Relaxed structures from a DFT study of an O vacancy in amorphous In-Ga-Zn oxide (In:Ga:Zn = 3:1:1)

They can include metastable forms and reference structures, such as a clean host or a free molecule. Learned potentials proposed many of the starting structures, and made any amorphous part.

A periodic cell (Ga14In42O97Zn14), relaxed in r2SCAN:
167
Lattice="13.0071 0 0 0 13.0071 0 0 0 13.0071" pbc="T T T"
O 3.159 5.752 0.035
O 3.326 1.497 0.062
O 2.247 8.372 0.147
O 3.595 11.054 0.118
O 8.134 8.306 0.241
O 6.385 10.484 0.246
O 11.851 0.864 0.291
O 10.336 5.801 0.537
Ga 4.982 6.033 0.535
Zn 11.519 10.278 0.485
Ga 11.66 7.102 0.606
Zn 8.339 10.255 0.645
O 6.896 5.509 0.733
O 8.955 0.66 0.799
Ga 8.128 2.258 0.815
Ga 1.798 6.697 0.816
In 3.306 3.443 0.923
In 12.732 2.558 1.043
In 1.819 10.259 0.964
O 5.386 7.724 1.245
O 1.553 12.517 1.202
O 1.3 3.85 1.278
Ga 5.019 10.971 1.325
O 6.365 2.28 1.444
O 12.071 8.702 1.508
Ga 3.154 0.41 1.602
Zn 10.552 0.331 1.844
O 4.501 4.809 2.027
In 7.439 7.293 1.967
O 11.665 11.703 2.064
O 4.832 12.672 2.111
O 8.684 3.441 2.205
O 8.784 11.134 2.268
In 6.582 4.217 2.355
O 11.804 3.725 2.466
In 10.152 5.055 2.493
O 1.86 6.525 2.632
O 3.547 2.07 2.661
O 11.973 6.437 2.776
O 4.428 10.126 2.848
O 1.171 10.11 2.9
In 0.463 4.971 3.103
O 9.095 6.745 3.064
In 0.494 12.226 3.109
In 5.597 1.392 3.211
O 0.379 1.57 3.153
Ga 12.297 8.188 3.282
Zn 10.403 10.925 3.301
O 6.342 6.055 3.476
O 7.471 8.969 3.487
O 10.396 1.183 3.608
In 3.583 5.806 3.609
O 2.47 12.938 3.551
Ga 2.103 1.91 3.891
In 7.584 11.313 3.931
O 7.33 0.444 4.035
In 8.677 2.38 4.138
O 2.088 3.949 4.105
In 5.506 8.739 4.128
O 10.983 9.275 4.119
O 6.61 3.173 4.239
In 11.848 2.638 4.304
Zn 2.167 9.089 4.258
In 4.008 11.712 4.314
O 9.99 4.092 4.515
O 3.674 7.813 4.459
In 9.207 8.162 4.559
O 0.345 8.275 4.864
O 12.52 12.01 5
O 4.873 0.579 5.112
O 5.853 10.696 5.088
O 9.361 11.5 5.062
O 12.622 4.559 5.161
In 6.323 5.186 5.338
Zn 10.52 0.094 5.369
O 4.216 5.211 5.476
O 2.747 10.539 5.452
O 1.899 1.592 5.733
Ga 10.912 5.172 5.723
O 10.499 6.959 5.746
In 12.401 10.054 5.701
O 6.085 7.425 5.88
O 8.889 1.56 6.082
O 11.845 1.592 6.085
In 6.926 0.821 6.17
In 1.985 4.305 6.174
Zn 0.406 0.407 6.252
O 1.931 6.439 6.424
O 8.574 9.017 6.429
In 3.938 7.086 6.569
In 3.713 1.176 6.775
Ga 0.597 7.567 6.838
O 6.987 4.303 7.005
Zn 5.579 10.769 7.046
Ga 7.242 7.943 7.2
O 10.991 9.987 7.233
In 9.096 11.117 7.191
O 3.482 3.234 7.29
O 0.716 9.352 7.254
O 10.477 4.557 7.415
O 7.086 12.096 7.386
In 2.425 10.556 7.535
O 10.522 12.714 7.508
In 10.287 7.948 7.632
O 4.077 12.084 7.625
O 5.67 1.6 7.708
In 10.44 1.861 7.684
O 0.835 12.21 7.739
O 3.643 8.81 7.809
O 1 4.216 7.977
O 8.436 6.818 8.007
O 12.287 6.973 8.041
O 4.956 6.124 8.239
O 6.287 9.198 8.192
Zn 11.97 11.606 8.209
In 5.331 3.888 8.257
In 8.458 4.789 8.481
In 12.143 4.602 8.658
O 9.024 2.806 8.808
O 11.913 2.513 9.107
In 5.683 12.987 9.078
In 2.087 2.916 9.151
O 8.769 10.767 9.267
In 4.689 7.819 9.388
In 1.809 0.212 9.464
Ga 7.173 10.029 9.644
O 10.272 8.371 9.697
O 6.869 4.027 9.801
O 4.104 3.291 9.886
O 11.965 10.909 9.971
O 2.116 11.101 9.986
O 5.842 11.186 10.106
O 2.937 6.796 10.221
In 12.149 7.558 10.271
O 3.882 0.193 10.398
Zn 10.226 10.298 10.446
In 8.157 2.124 10.482
O 11.888 5.511 10.507
O 0.87 8.664 10.585
O 6.445 1.064 10.749
O 7.267 8.553 10.71
Ga 0.515 10.479 10.734
O 9.814 0.83 10.828
O 8.889 5.646 10.905
O 0.357 0.405 10.956
In 11.707 1.68 11.002
O 1.756 3.959 10.992
In 3.599 5.023 11.045
O 4.185 9.044 11.09
In 3.991 11.197 11.088
Ga 2.484 8.139 11.34
In 9.12 7.651 11.441
In 4.665 1.902 11.48
In 7.012 4.896 11.689
O 5.474 6.45 11.652
Zn 0.249 4.731 11.8
Zn 10.329 4.719 11.918
O 11.109 8.077 12.096
O 11.802 3.408 12.24
O 8.327 3.236 12.267
Zn 9.58 12.69 12.288
O 4.883 3.828 12.402
In 6.009 8.56 12.394
O 9.896 10.805 12.407
O 0.268 10.745 12.565
Zn 0.368 12.761 12.734
O 0.231 6.298 12.986

A periodic cell (Ga14In42O97Zn14), relaxed in HSE06:
167
Lattice="13.0071 0 0 0 13.0071 0 0 0 13.0071" pbc="T T T"
O 0.25 6.289 0.005
O 3.348 1.496 0.068
O 3.613 11.041 0.111
O 2.225 8.382 0.153
O 6.38 10.461 0.232
O 11.865 0.893 0.318
O 8.137 8.285 0.276
Ga 4.996 5.98 0.471
Zn 11.521 10.288 0.504
O 10.377 5.795 0.581
Ga 11.681 7.101 0.604
Zn 8.325 10.244 0.647
O 6.907 5.491 0.733
O 8.966 0.666 0.81
Ga 8.123 2.254 0.821
Ga 1.817 6.696 0.829
In 3.302 3.414 0.945
In 1.83 10.284 0.94
In 12.726 2.584 1.053
O 5.371 7.674 1.207
O 1.56 12.521 1.182
O 1.31 3.834 1.28
Ga 5.037 10.988 1.315
O 6.369 2.277 1.463
O 12.028 8.689 1.532
Ga 3.157 0.41 1.608
Zn 10.571 0.362 1.861
O 4.503 4.784 1.977
In 7.403 7.28 1.974
O 11.651 11.704 2.078
O 4.849 12.688 2.088
O 8.683 3.439 2.205
In 6.583 4.213 2.339
O 8.75 11.112 2.289
O 11.828 3.724 2.495
In 10.166 5.044 2.517
O 1.929 6.475 2.638
O 3.543 2.056 2.676
O 11.997 6.414 2.813
O 1.201 10.141 2.866
O 4.506 10.162 2.863
In 0.503 4.958 3.138
O 8.992 6.644 3.126
In 0.497 12.226 3.097
In 5.591 1.4 3.213
O 0.362 1.522 3.181
Ga 12.257 8.164 3.3
Zn 10.386 10.903 3.294
In 3.777 5.981 3.502
O 6.184 6.069 3.47
O 7.474 8.926 3.494
O 2.484 12.915 3.512
O 10.393 1.206 3.623
Ga 2.086 1.878 3.917
In 7.595 11.36 3.947
O 7.327 0.473 4.046
In 8.677 2.395 4.144
O 10.936 9.244 4.12
O 6.611 3.211 4.221
O 1.992 3.824 4.161
In 5.54 8.806 4.185
In 11.865 2.639 4.326
Zn 2.153 9.14 4.257
In 4.024 11.734 4.3
O 9.98 4.082 4.526
O 3.702 7.895 4.458
In 9.174 8.123 4.567
O 0.332 8.309 4.847
O 12.529 11.978 4.99
O 4.891 0.575 5.106
O 5.894 10.732 5.105
O 9.358 11.504 5.075
O 12.584 4.569 5.164
In 6.252 5.169 5.324
Zn 10.509 0.105 5.367
O 4.143 5.258 5.402
O 2.788 10.564 5.443
O 1.943 1.456 5.745
Ga 10.897 5.172 5.724
In 12.356 10.044 5.69
O 10.469 6.953 5.756
O 6.081 7.421 5.885
O 8.884 1.559 6.078
O 11.839 1.573 6.094
In 6.94 0.808 6.184
In 2.06 4.362 6.159
Zn 0.402 0.372 6.257
O 1.925 6.477 6.448
O 8.559 8.994 6.441
In 3.923 7.12 6.542
In 3.739 1.172 6.769
Ga 0.592 7.598 6.85
O 6.942 4.314 6.979
Zn 5.589 10.785 7.07
Ga 7.231 7.924 7.218
O 0.717 9.386 7.218
O 10.977 9.967 7.229
In 9.099 11.105 7.196
O 3.517 3.24 7.261
O 10.481 4.591 7.434
O 7.101 12.096 7.393
In 2.42 10.586 7.502
O 10.524 12.692 7.519
In 10.266 7.933 7.639
O 4.08 12.086 7.634
O 5.674 1.581 7.702
In 10.44 1.821 7.695
O 3.627 8.835 7.786
O 0.842 12.199 7.77
O 1.009 4.184 7.925
O 8.425 6.791 8.011
O 12.282 7.004 8.033
O 4.917 6.144 8.204
O 6.277 9.172 8.219
Zn 11.977 11.578 8.217
In 5.331 3.909 8.27
In 8.458 4.75 8.403
In 12.171 4.589 8.637
O 8.984 2.765 8.758
O 11.872 2.529 9.109
In 2.106 2.906 9.109
In 5.666 12.998 9.089
O 8.762 10.756 9.257
In 4.632 7.827 9.356
In 1.803 0.215 9.489
O 10.268 8.358 9.699
Ga 7.167 10.03 9.653
O 6.9 4.072 9.773
O 4.111 3.3 9.874
O 11.968 10.88 9.976
O 2.111 11.116 10.035
O 5.835 11.194 10.095
O 2.943 6.795 10.231
In 12.144 7.561 10.252
O 3.889 0.19 10.413
Zn 10.219 10.294 10.443
In 8.162 2.13 10.468
O 11.932 5.517 10.475
O 0.868 8.651 10.595
O 6.435 1.101 10.722
Ga 0.515 10.464 10.747
O 9.821 0.86 10.847
O 7.312 8.598 10.76
O 1.748 3.962 10.931
O 0.334 0.421 10.955
In 11.711 1.703 11.003
In 3.574 5.008 11.039
O 8.922 5.668 10.974
O 4.187 9.032 11.078
In 3.994 11.192 11.087
Ga 2.485 8.13 11.356
In 4.658 1.91 11.477
In 9.128 7.666 11.469
O 5.513 6.43 11.629
In 7.058 4.912 11.671
Zn 0.273 4.742 11.789
Zn 10.388 4.768 11.929
O 11.121 8.047 12.087
O 11.823 3.417 12.236
O 8.27 3.207 12.257
Zn 9.575 12.7 12.294
O 4.841 3.834 12.396
In 6.011 8.538 12.391
O 9.889 10.808 12.413
O 0.26 10.747 12.571
Zn 0.354 12.771 12.733
O 3.159 5.784 13.005

A periodic cell (Ga14In42O97Zn14), relaxed in r2SCAN:
167
Lattice="13.0071 0 0 0 13.0071 0 0 0 13.0071" pbc="T T T"
O 3.638 11.23 0.28
O 10.237 5.896 0.35
Ga 4.975 6.014 0.429
Ga 11.643 7.158 0.436
O 6.374 10.581 0.356
O 8.107 8.465 0.473
Ga 1.82 6.861 0.597
Zn 11.454 10.491 0.639
O 6.896 5.548 0.685
Zn 8.348 10.472 0.734
Ga 8.054 2.327 0.923
In 12.616 2.498 0.913
In 3.278 3.461 0.88
In 1.793 10.34 0.892
O 8.895 0.758 0.959
O 1.227 3.786 1.031
O 5.317 7.706 1.188
O 1.559 12.617 1.214
Ga 3.236 0.387 1.433
O 11.943 8.754 1.375
O 6.285 2.302 1.52
Ga 5.033 10.97 1.497
O 4.488 4.84 1.947
In 7.325 7.333 2.046
O 11.509 11.865 2.122
O 8.605 3.528 2.273
O 11.71 3.722 2.281
O 4.784 12.671 2.263
Zn 9.805 0.026 2.447
In 6.527 4.269 2.361
In 10.111 5.112 2.414
O 1.853 6.669 2.418
O 11.932 6.438 2.534
O 8.811 11.25 2.467
O 3.464 1.994 2.571
In 0.46 5.005 2.832
O 1.091 10.108 2.794
O 0.279 1.594 3.035
O 9.072 6.8 2.986
O 4.396 10.097 2.961
Ga 12.245 8.168 3.112
In 0.395 12.246 3.101
In 5.554 1.408 3.295
In 3.544 5.873 3.501
O 6.322 6.088 3.494
O 7.402 9.02 3.578
Zn 10.551 10.929 3.589
Ga 2.015 1.8 3.76
O 2.158 4.179 3.783
O 2.292 12.903 3.753
O 10.247 1.203 3.885
Zn 2.171 9.018 4.041
O 7.261 0.406 4.133
O 10.98 9.138 4.123
In 7.546 11.261 4.123
In 11.794 2.7 4.202
O 6.562 3.207 4.271
In 5.469 8.752 4.309
In 8.635 2.541 4.362
In 3.9 11.713 4.398
O 10.035 4.152 4.489
O 3.661 7.777 4.483
O 0.372 8.108 4.631
In 9.143 8.147 4.563
O 12.239 11.728 4.821
O 12.646 4.586 4.902
O 4.77 0.564 5.171
O 5.763 10.681 5.24
O 9.332 11.529 5.176
O 2.598 10.425 5.347
O 4.288 5.188 5.354
In 6.371 5.181 5.357
Zn 10.825 13.002 5.509
O 1.961 2.052 5.574
In 12.494 9.883 5.695
Ga 11.042 5.223 5.763
O 10.166 6.852 5.775
In 2.174 4.225 5.895
O 6.148 7.382 5.99
O 11.843 1.702 6.064
In 6.85 0.692 6.233
O 8.631 1.766 6.326
O 2.071 6.253 6.408
Ga 0.588 7.235 6.396
O 8.586 9.026 6.481
In 4.008 6.946 6.624
In 3.631 1.298 6.77
Zn 0.431 1.845 7.103
O 7.099 4.378 7.053
O 0.731 8.924 7.112
O 12.23 6.303 7.175
O 11.066 9.974 7.223
Zn 5.475 10.534 7.219
In 9.138 11.072 7.246
O 3.616 3.402 7.292
O 10.446 4.291 7.321
Ga 7.358 7.887 7.291
In 2.402 10.244 7.392
O 7.071 11.993 7.471
O 10.54 12.744 7.54
In 10.318 1.964 7.618
O 0.887 3.813 7.567
In 10.42 7.853 7.644
O 5.585 1.522 7.739
O 3.909 8.811 7.692
O 4.036 11.842 7.78
O 0.944 11.586 8.07
O 2.038 1.26 8.184
O 8.523 6.828 8.208
Zn 12.002 11.531 8.184
In 5.45 3.846 8.271
O 4.915 6.029 8.368
O 6.415 9.083 8.387
In 12.189 4.523 8.502
In 8.563 4.762 8.593
O 12.125 2.305 8.845
In 2.248 3.178 9.025
In 5.664 12.853 9.05
O 9.445 2.926 9.271
O 8.946 10.612 9.32
In 4.847 7.814 9.451
In 2 12.66 9.503
O 6.946 3.861 9.78
Ga 7.333 9.962 9.788
O 4.141 3.324 9.916
In 11.803 7.621 10.007
O 2.946 7.084 10.135
O 11.896 11.244 10.095
O 11.879 5.498 10.296
O 6.064 11.191 10.261
O 3.901 0.078 10.41
In 8.252 1.94 10.562
O 0.555 8.607 10.552
O 2.191 10.632 10.605
Zn 10.062 11.428 10.645
O 6.449 1.018 10.687
O 1.73 4.27 10.681
O 9.937 0.548 10.845
In 11.86 1.584 10.771
O 0.751 0.613 10.855
In 3.621 5.231 10.923
O 8.833 5.592 10.91
O 7.423 8.519 10.901
Ga 0.268 10.384 10.853
Ga 2.393 8.556 11.063
O 4.4 9.085 11.139
In 4.234 11.183 11.297
In 4.729 1.935 11.42
O 5.481 6.404 11.518
Zn 10.367 4.669 11.743
Zn 0.215 4.803 11.684
In 6.956 4.763 11.665
In 9.003 7.434 11.891
O 10.953 8.082 11.88
O 11.818 3.373 12.022
O 8.263 3.128 12.296
O 4.902 3.869 12.374
In 6.043 8.643 12.472
O 0.153 10.864 12.642
O 9.873 11.092 12.614
Zn 0.597 12.838 12.576
Zn 10.147 0.047 12.757
O 11.947 0.825 12.928
O 3.14 5.773 12.938
O 0.21 6.342 12.886
O 2.217 8.539 12.935
O 3.401 1.514 12.967

A periodic cell (Ga14In42O97Zn14), relaxed in HSE06:
167
Lattice="13.0071 0 0 0 13.0071 0 0 0 13.0071" pbc="T T T"
O 3.66 11.21 0.246
O 10.267 5.884 0.372
Ga 4.993 6.008 0.442
Ga 11.648 7.155 0.424
O 6.39 10.57 0.359
O 8.115 8.45 0.479
Ga 1.82 6.865 0.605
O 6.899 5.526 0.694
Zn 8.356 10.468 0.742
Zn 11.476 10.484 0.652
Ga 8.051 2.323 0.929
In 12.615 2.527 0.906
In 3.281 3.474 0.9
In 1.827 10.351 0.873
O 8.923 0.774 0.962
O 1.236 3.775 1.064
O 5.35 7.697 1.187
O 1.588 12.625 1.211
Ga 3.244 0.423 1.405
O 11.927 8.73 1.395
O 6.292 2.292 1.548
Ga 5.048 11.003 1.474
O 4.494 4.843 1.966
In 7.347 7.316 2.046
O 11.511 11.857 2.134
O 4.775 12.701 2.224
O 8.607 3.525 2.271
O 11.709 3.708 2.29
In 6.532 4.255 2.365
In 10.114 5.104 2.418
O 1.838 6.673 2.417
Zn 9.796 0.025 2.46
O 8.805 11.249 2.486
O 3.436 1.987 2.581
O 11.932 6.404 2.562
In 0.459 4.996 2.844
O 1.144 10.142 2.767
O 9.097 6.806 2.98
O 4.456 10.146 2.96
O 0.27 1.577 3.054
Ga 12.198 8.127 3.128
In 0.398 12.22 3.094
In 5.555 1.396 3.304
In 3.522 5.884 3.493
O 6.394 6.051 3.493
O 7.408 8.999 3.595
Zn 10.543 10.909 3.59
Ga 2 1.743 3.772
O 2.154 4.237 3.801
O 2.263 12.873 3.801
O 10.233 1.204 3.901
Zn 2.159 9.025 4.043
O 10.948 9.114 4.13
In 7.554 11.249 4.143
O 7.228 0.371 4.157
In 11.789 2.685 4.202
O 6.569 3.185 4.269
In 5.472 8.775 4.304
In 8.638 2.554 4.372
O 3.682 7.786 4.442
In 3.904 11.714 4.393
O 10.032 4.147 4.486
O 0.352 8.126 4.621
In 9.122 8.118 4.581
O 12.236 11.697 4.812
O 12.629 4.556 4.903
O 4.739 0.564 5.163
O 5.784 10.678 5.245
O 9.328 11.51 5.192
O 4.29 5.211 5.335
In 6.355 5.174 5.344
O 2.666 10.399 5.353
Zn 10.837 12.987 5.511
O 1.97 2.085 5.568
In 12.445 9.86 5.693
Ga 11.04 5.214 5.76
O 10.162 6.842 5.787
In 2.161 4.249 5.892
O 6.145 7.39 5.975
O 11.845 1.699 6.069
In 6.855 0.696 6.241
O 8.628 1.765 6.317
O 2.075 6.275 6.376
Ga 0.587 7.249 6.395
O 8.588 9.001 6.508
In 4.012 6.958 6.594
In 3.639 1.368 6.746
O 7.067 4.369 7.032
Zn 0.436 1.871 7.105
O 0.726 8.945 7.081
O 12.243 6.293 7.155
O 11.055 9.966 7.231
Zn 5.502 10.559 7.217
O 3.619 3.446 7.289
O 10.443 4.291 7.322
Ga 7.334 7.877 7.3
In 9.144 11.069 7.257
In 2.407 10.246 7.381
O 7.077 12.01 7.474
O 10.546 12.736 7.537
In 10.317 1.948 7.609
O 0.894 3.826 7.578
O 5.564 1.51 7.717
In 10.383 7.839 7.653
O 3.859 8.773 7.699
O 4.046 11.79 7.825
O 0.964 11.586 8.082
O 2.066 1.287 8.179
O 8.495 6.796 8.197
Zn 12.012 11.511 8.194
In 5.439 3.904 8.281
O 4.925 6.065 8.337
O 6.395 9.078 8.393
In 12.182 4.532 8.482
In 8.539 4.736 8.548
O 12.1 2.328 8.852
In 2.267 3.208 9.015
In 5.638 12.861 9.043
O 9.369 2.888 9.21
O 8.92 10.634 9.323
In 4.796 7.824 9.427
In 2.009 12.679 9.486
O 6.935 3.924 9.77
Ga 7.311 9.971 9.787
O 4.148 3.348 9.912
In 11.795 7.628 9.991
O 11.888 11.201 10.095
O 2.945 7.065 10.169
O 11.897 5.509 10.271
O 6.055 11.211 10.259
O 3.888 0.077 10.414
O 0.544 8.601 10.546
O 6.431 1.052 10.646
In 8.255 1.925 10.569
O 2.191 10.609 10.607
O 1.754 4.258 10.688
Zn 10.062 11.415 10.653
O 0.728 0.575 10.836
In 11.875 1.596 10.773
O 9.955 0.571 10.855
O 7.435 8.554 10.923
Ga 0.277 10.379 10.855
In 3.626 5.228 10.968
O 8.837 5.606 10.953
Ga 2.38 8.548 11.067
O 4.412 9.075 11.127
In 4.221 11.167 11.262
In 4.727 1.954 11.409
O 5.483 6.388 11.543
Zn 10.404 4.715 11.742
Zn 0.229 4.824 11.652
In 6.968 4.773 11.667
In 8.996 7.453 11.887
O 10.95 8.056 11.868
O 11.835 3.383 12.007
O 8.204 3.096 12.289
O 4.885 3.867 12.382
In 6.043 8.643 12.475
O 0.172 10.858 12.646
O 9.89 11.099 12.625
Zn 0.595 12.836 12.582
Zn 10.169 0.056 12.761
O 11.97 0.854 12.933
O 0.217 6.342 12.887
O 2.209 8.539 12.931
O 3.411 1.55 12.957
O 3.148 5.777 12.968
